Relaxed surfaces of FeRu2Sn (Fm-3m)

Miller indices refer to the conventional cell with roughly a = 6.2 Å. A slab's termination, or an adsorbate's site, needn't be the most stable one. Unless it was free, the lattice is the bulk crystal's, which may come from another functional.

A (110) slab (5 Fe, 10 Ru and 5 Sn atoms, net moment 23.2 μB), relaxed in r2SCAN:
20
Lattice="4.373 0 0 0 6.1844 0 0 0 23.166" pbc="T T F"
Sn 0 0 7.013
Ru 2.187 1.573 7.304
Fe 0 3.092 7.324
Ru 2.187 4.612 7.304
Fe 2.187 0 9.355
Ru 0 1.52 9.365
Ru 0 4.664 9.365
Sn 2.187 3.092 9.454
Sn 0 0 11.583
Ru 2.187 1.525 11.583
Fe 0 3.092 11.583
Ru 2.187 4.659 11.583
Sn 2.187 3.092 13.712
Fe 2.187 0 13.811
Ru 0 1.52 13.801
Ru 0 4.664 13.801
Fe 0 3.092 15.842
Ru 2.187 1.573 15.862
Ru 2.187 4.612 15.862
Sn 0 0 16.153

A (331) slab (16 Fe, 32 Ru and 16 Sn atoms, net moment 75.5 μB), relaxed in r2SCAN:
64
Lattice="8.746 0 0 2.1865 9.5308 0 0 0 25.7703" pbc="T T F"
Fe 4.373 2.814 7.452
Sn 6.558 9.28 7.71
Sn 2.188 9.397 7.732
Ru 2.263 1.32 7.757
Ru 6.482 1.33 7.755
Ru 4.364 7.948 8.393
Ru 8.755 7.977 8.417
Fe 2.196 6.566 8.744
Fe 6.549 6.54 8.777
Ru 4.376 5.036 9.004
Sn 2.14 3.581 9.137
Ru 8.743 5.153 9.075
Sn 6.606 3.579 9.159
Ru 8.749 1.992 9.57
Ru 4.376 1.964 9.702
Fe 2.194 0.492 10.071
Fe 6.555 0.496 10.073
Ru 2.196 8.544 10.39
Ru 6.552 8.538 10.421
Sn 4.374 7.013 10.828
Sn 8.747 7.057 10.859
Ru 2.185 5.494 11.091
Ru 6.564 5.48 11.134
Fe 4.377 3.982 11.433
Fe 8.743 3.982 11.42
Ru 2.197 2.535 11.748
Ru 6.549 2.541 11.773
Sn 8.749 1.058 12.119
Sn 4.37 1.025 12.205
Ru 4.362 9.059 12.529
Ru 8.757 9.085 12.538
Fe 2.191 7.528 12.878
Fe 6.555 7.521 12.892
Ru 4.384 5.989 13.241
Ru 8.735 5.964 13.233
Sn 2.19 4.493 13.566
Sn 6.556 4.459 13.652
Ru 4.363 2.983 14.022
Ru 8.756 2.977 13.997
Fe 2.183 1.535 14.338
Fe 6.563 1.536 14.351
Ru 8.742 0.038 14.636
Ru 4.375 0.024 14.679
Sn 4.372 8.035 14.943
Sn 8.745 7.991 14.911
Ru 2.194 6.51 15.349
Ru 6.55 6.504 15.381
Fe 4.365 5.026 15.699
Fe 8.75 5.022 15.698
Ru 2.183 3.554 16.068
Ru 6.557 3.526 16.2
Sn 4.42 1.937 16.633
Sn 8.699 1.939 16.612
Ru 6.562 0.365 16.695
Ru 2.184 0.482 16.767
Fe 2.197 8.508 16.994
Fe 6.55 8.483 17.027
Ru 4.382 7.1 17.377
Ru 8.737 7.072 17.354
Ru 4.297 4.198 18.014
Ru 8.824 4.188 18.015
Sn 6.558 5.651 18.039
Sn 2.188 5.769 18.06
Fe 2.187 2.703 18.318

A (311) slab (12 Fe, 24 Ru and 12 Sn atoms, net moment 60.5 μB), relaxed in r2SCAN:
48
Lattice="7.5743 0 0 2.5248 8.3737 0 0 0 25.608" pbc="T T F"
Sn 0.028 0.004 7.253
Ru 7.024 4.725 7.846
Ru 5.146 0.736 7.875
Fe 2.502 1.502 8.287
Fe 3.639 5.766 8.321
Ru 7.585 2.324 8.64
Ru 8.833 6.435 8.65
Sn 4.965 3.141 8.86
Sn 6.254 7.176 8.89
Ru 2.429 3.833 9.438
Ru 3.807 7.985 9.571
Fe 6.311 0.392 10.029
Fe 7.59 4.557 10.164
Ru 3.793 1.145 10.427
Ru 5.047 5.324 10.417
Sn 1.238 1.919 10.955
Sn 2.504 6.087 10.986
Ru 6.256 2.671 11.374
Ru 7.533 6.875 11.379
Fe 3.794 3.417 11.819
Fe 5.076 7.609 11.86
Ru 7.562 0.009 12.349
Ru 1.263 4.18 12.387
Sn 5.051 0.765 12.805
Sn 6.311 4.945 12.803
Ru 2.524 1.529 13.221
Ru 3.799 5.7 13.259
Fe 8.81 6.474 13.747
Fe 7.567 2.292 13.789
Ru 5.105 3.038 14.234
Ru 6.353 7.208 14.229
Sn 3.807 7.996 14.622
Sn 2.55 3.791 14.653
Ru 6.315 0.385 15.191
Ru 7.569 4.565 15.181
Fe 3.771 1.152 15.444
Fe 5.05 5.318 15.579
Ru 2.505 6.098 16.037
Ru 1.358 1.877 16.17
Sn 6.397 2.568 16.748
Sn 7.633 6.907 16.718
Ru 3.777 3.385 16.968
Ru 5.053 7.648 16.958
Fe 1.285 4.208 17.321
Fe 2.673 8.317 17.287
Ru 6.215 4.974 17.733
Ru 4.338 0.985 17.762
Sn 3.759 5.705 18.354

A (210) slab (16 Fe, 32 Ru and 16 Sn atoms, net moment 78.3 μB), relaxed in r2SCAN:
64
Lattice="6.1844 0 0 0 13.8287 0 0 0 25.4829" pbc="T T F"
Ru 1.362 2.187 7.432
Ru 4.823 2.187 7.432
Sn 0 13.681 7.734
Sn 3.092 6.763 7.88
Fe 3.092 0.126 7.988
Fe 0 6.733 8.081
Ru 1.48 4.736 8.582
Ru 4.704 4.736 8.582
Ru 1.641 11.807 8.694
Ru 4.543 11.807 8.694
Sn 0 9.715 9.057
Fe 3.092 9.716 9.324
Fe 0 2.726 9.423
Sn 3.092 2.759 9.359
Ru 1.533 7.629 9.907
Ru 4.651 7.629 9.907
Ru 1.532 0.657 9.959
Ru 4.652 0.657 9.959
Fe 3.092 5.524 10.594
Fe 0 12.425 10.637
Sn 0 5.532 10.684
Sn 3.092 12.445 10.78
Ru 1.512 10.338 11.317
Ru 4.672 10.338 11.317
Ru 1.549 3.463 11.404
Ru 4.635 3.463 11.404
Sn 0 1.363 12.038
Fe 3.092 1.367 12.036
Fe 0 8.316 12.031
Sn 3.092 8.307 12.037
Ru 1.574 6.229 12.704
Ru 4.61 6.229 12.704
Ru 1.518 13.132 12.779
Ru 4.666 13.132 12.779
Fe 0 4.165 13.447
Sn 3.092 4.168 13.445
Sn 0 11.053 13.446
Fe 3.092 11.044 13.452
Ru 1.543 2.069 14.079
Ru 4.641 2.069 14.079
Ru 1.58 9.022 14.166
Ru 4.604 9.022 14.166
Sn 0 6.916 14.703
Sn 3.092 0 14.799
Fe 3.092 6.935 14.846
Fe 0 0.007 14.889
Ru 1.56 4.875 15.524
Ru 4.624 4.875 15.524
Ru 1.559 11.732 15.576
Ru 4.626 11.732 15.576
Sn 0 2.773 16.124
Fe 3.092 2.805 16.06
Fe 0 9.644 16.159
Sn 3.092 9.645 16.426
Ru 1.451 7.553 16.789
Ru 4.734 7.553 16.789
Ru 1.612 0.795 16.901
Ru 4.573 0.795 16.901
Fe 3.092 12.627 17.402
Fe 0 5.406 17.495
Sn 0 12.597 17.603
Sn 3.092 5.68 17.749
Ru 1.73 3.344 18.051
Ru 4.454 3.344 18.051
